Relaxed surfaces of Ni3CoO6 (R-3)

Miller indices refer to the conventional cell with roughly a = 4.8 Å, c = 26.2 Å. A slab's termination, or an adsorbate's site, needn't be the most stable one. Unless it was free, the lattice is the bulk crystal's, which may come from another functional.

A (0001) slab (4 Co, 12 Ni and 24 O atoms, net moment 12 μB), relaxed in r2SCAN with the first 20 atoms held:
40
Lattice="4.8185 0 0 -2.4092 4.1729 0 0 0 31.0816" pbc="T T F"
Ni 2.409 1.391 11.379
O -0.699 1.292 12.268
O 1.64 2.921 12.268
O -0.941 4.132 12.268
Ni 0 2.782 13.197
Ni 0 0 13.468
O 0.699 1.49 14.397
O -1.469 2.822 14.397
O 0.769 4.034 14.397
Ni 2.409 1.391 15.285
Ni 0 2.782 15.797
O 1.633 0.148 16.675
O 3.874 1.341 16.675
O 1.721 2.684 16.675
Co 0 0 17.579
Co 2.409 1.391 17.872
O 3.354 0.05 18.776
O 0.776 1.243 18.776
O 3.098 2.88 18.776
Ni 0 2.782 19.654
Ni 0 0 7.421
O -0.852 1.544 7.867
O 1.497 2.663 7.867
O -0.646 4.138 7.867
Co 2.409 1.391 8.828
Co 0 2.782 8.97
O 3.099 0.069 9.968
O 0.92 1.455 9.968
O 3.209 2.649 9.968
Ni 0 0 10.854
Ni 0 0 20.183
O -0.797 1.519 21.09
O 1.492 2.723 21.09
O -0.695 4.103 21.09
Ni 2.409 1.391 22.095
Ni 0 2.782 22.219
O 3.053 0.029 23.203
O 0.908 1.514 23.203
O 3.267 2.63 23.203
Ni 0 0 23.636

A (10-14) slab (6 Co, 18 Ni and 36 O atoms, net moment 18 μB), relaxed in r2SCAN:
60
Lattice="4.8185 0 0 0 10.4003 0 0 0 23.3079" pbc="T T F"
O 4.121 2.189 7.095
O 3.192 4.745 7.139
O 4.141 7.348 7.129
O 3.215 9.962 7.118
Ni 2.512 1.335 7.47
Co 4.752 3.878 7.527
Ni 2.515 6.52 7.47
Ni 4.814 9.084 7.476
O 1.006 0.204 8.022
O 1.529 8.052 8.037
O 1.502 2.866 8.074
O 0.966 5.378 8.06
Ni 0.028 1.694 8.823
Co 2.42 4.358 8.794
Ni 0.027 6.898 8.829
Ni 2.452 9.548 8.77
O 4.047 3.514 9.188
O 3.169 0.834 9.287
O 3.13 6.035 9.294
O 4.076 8.658 9.263
O 1.694 9.558 10.518
O 0.781 1.725 10.586
O 1.708 4.375 10.557
O 0.784 6.914 10.586
Ni 0.003 3.571 10.947
Ni 2.408 0.861 11
Co 2.416 6.082 10.996
Ni 0.009 8.735 10.971
O 3.347 2.379 11.627
O 3.361 7.553 11.641
O 3.867 5.08 11.666
O 3.88 10.253 11.681
Ni 0.001 1.371 12.308
Ni 2.401 3.897 12.337
Co 4.811 6.551 12.312
Ni 2.406 9.062 12.361
O 1.629 0.507 12.722
O 1.626 5.718 12.722
O 0.715 3.075 12.79
O 0.702 8.258 12.751
O 4.058 1.399 14.021
O 3.152 3.975 14.045
O 4.098 6.597 14.013
O 3.181 9.118 14.12
Ni 2.382 0.538 14.485
Ni 4.775 3.084 14.538
Ni 2.382 5.734 14.479
Co 4.808 8.274 14.514
O 1.443 7.255 15.248
O 0.907 9.767 15.234
O 1.403 2.028 15.286
O 0.88 4.58 15.271
Ni 4.716 0.897 15.838
Ni 2.413 3.549 15.832
Ni 4.713 6.113 15.838
Co 2.476 8.754 15.781
O 3.106 0.043 16.213
O 4.013 2.671 16.19
O 3.087 5.285 16.179
O 4.036 7.888 16.169

A (01-18) slab (8 Co, 24 Ni and 48 O atoms, net moment 20 μB), relaxed in r2SCAN:
80
Lattice="4.8185 0 0 0 14.1788 0 0 0 24.2607" pbc="T T F"
O 3.915 6.332 7.128
O 3.908 13.533 7.092
O 3.193 1.921 7.708
O 1.64 5.495 7.701
O 3.059 8.841 7.682
O 1.62 12.637 7.691
Ni 2.501 0.135 7.884
Co 2.505 7.153 7.863
Ni 2.412 3.77 8.07
Ni 2.385 10.972 8.099
Co 0.04 5.924 8.547
Ni 4.702 9.299 8.511
Ni 0.038 13.08 8.538
O 0.794 0.619 8.65
Ni 4.76 2.285 8.559
O 4.18 4.136 8.733
O 0.788 7.613 8.677
O 4.173 11.274 8.67
O 1.458 10.173 9.539
O 3.421 13.798 9.544
O 1.436 3.083 9.565
O 3.413 6.662 9.559
O 0.755 5.612 10.313
O 0.753 12.747 10.294
O 4.062 2.18 10.404
O 4.062 9.256 10.373
Co 0.021 3.903 10.529
Ni 0.02 11.002 10.465
Ni 0.023 0.423 10.612
Ni 0.02 7.479 10.616
Ni 2.434 6.087 11.101
Ni 2.409 9.714 11.136
Ni 2.436 13.202 11.084
Co 2.406 2.609 11.15
O 3.187 4.338 11.319
O 3.194 11.455 11.288
O 1.72 0.884 11.362
O 1.718 7.958 11.367
O 0.944 10.508 12.04
O 0.946 3.402 12.055
O 3.875 6.907 12.221
O 3.873 14.013 12.206
O 3.098 2.352 12.898
O 3.101 9.457 12.893
O 1.631 13.077 12.942
O 1.624 5.96 12.972
Co 2.413 0.627 13.11
Ni 2.409 7.701 13.125
Ni 2.382 4.213 13.176
Ni 2.384 11.328 13.159
Ni 4.796 2.813 13.648
Ni 4.798 9.936 13.645
Co 4.798 13.512 13.731
Ni 4.799 6.413 13.795
O 0.756 1.056 13.856
O 0.756 8.159 13.887
O 4.064 11.803 13.948
O 4.066 4.668 13.966
O 3.383 0.153 14.696
O 1.397 3.617 14.716
O 3.361 7.242 14.722
O 1.405 10.753 14.702
O 0.639 13.279 15.527
O 4.024 2.617 15.611
O 0.645 6.141 15.591
O 4.031 9.802 15.584
Ni 0.058 0.951 15.702
Ni 4.781 4.334 15.723
Co 4.779 11.491 15.713
Ni 0.117 8.116 15.75
Ni 2.434 6.443 16.162
Ni 2.406 13.645 16.191
Ni 2.318 3.101 16.377
Co 2.313 10.262 16.397
O 1.626 1.315 16.553
O 3.198 4.778 16.569
O 1.76 8.574 16.578
O 3.178 11.92 16.559
O 0.904 11.083 17.133
O 0.911 3.882 17.169

A (10-17) slab (8 Co, 24 Ni and 48 O atoms, net moment 24 μB), relaxed in r2SCAN with the first 32 atoms held:
80
Lattice="4.8185 0 0 -2.4092 13.1154 0 0 0 26.1144" pbc="T T F"
Ni 0 11.326 10.917
Ni 2.409 5.611 11.02
O 3.185 3.757 11.22
O 1.469 7.269 11.32
Ni 2.409 8.894 11.535
O -1.71 10.657 11.51
O 4.13 1.28 11.814
Co 0 3.041 11.792
O 0.945 4.642 12.019
O -0.769 8.168 12.131
Ni 0 6.301 12.332
Ni 2.409 0.619 12.4
O 0.769 11.867 12.601
O 1.464 2.277 12.714
Co 2.409 3.878 12.941
O 3.098 5.64 12.919
O 1.71 9.378 13.223
Ni 2.409 11.141 13.198
O -1.469 12.766 13.413
O 4.043 3.162 13.513
Ni 0 1.308 13.712
Ni 0 8.709 13.816
O 0.776 6.855 14.015
O -0.941 10.367 14.116
O 3.108 0.64 14.306
Ni 0 11.992 14.331
O 1.721 4.377 14.609
Co 2.409 6.139 14.588
O 3.354 7.74 14.814
O 1.64 11.266 14.927
Ni 2.409 9.399 15.128
Ni 0 3.717 15.196
O 0.962 5.64 7.07
Ni 2.431 4.832 7.629
O 3.4 6.401 7.677
O 1.765 3.112 7.76
Ni 0.12 2.477 8.288
Ni 2.409 7.768 8.332
O 0.764 0.695 8.435
O 4.003 4.1 8.432
Ni 0.055 5.792 8.631
O 0.651 7.58 8.746
O -0.711 11.379 9.065
Co -0.079 13.094 9.059
O 3.381 1.564 9.176
O 1.649 5.045 9.42
Ni 2.439 3.211 9.535
Ni 2.463 10.678 9.643
O 3.189 8.773 9.741
O 1.464 12.295 9.87
Co 0 0.784 10.146
O 0.725 2.522 10.177
O -0.719 6.275 10.375
Ni 0.003 8.025 10.398
O 0.959 9.67 10.565
O 1.62 0.074 10.746
O 0.772 1.886 15.302
O -0.966 5.357 15.561
Co -0.016 6.988 15.744
O 0.712 8.732 15.774
Ni 2.38 1.162 15.989
O -0.749 12.523 15.956
O 3.318 2.787 16.276
O 1.642 6.238 16.355
Ni 2.344 4.386 16.474
Ni 2.383 11.845 16.596
O -1.598 9.968 16.784
O 3.817 0.372 16.979
O 0.699 3.709 17.019
Ni 0.021 1.972 17.117
O -0.613 7.437 17.419
Co 0.028 9.223 17.51
O 1.63 1.239 17.699
O 0.889 10.928 17.667
Ni 2.429 7.188 17.765
Ni -0.097 12.561 17.835
O 1.533 8.635 18.426
O -1.712 11.904 18.427
Co 2.523 10.177 18.455
O -0.853 9.464 19.05
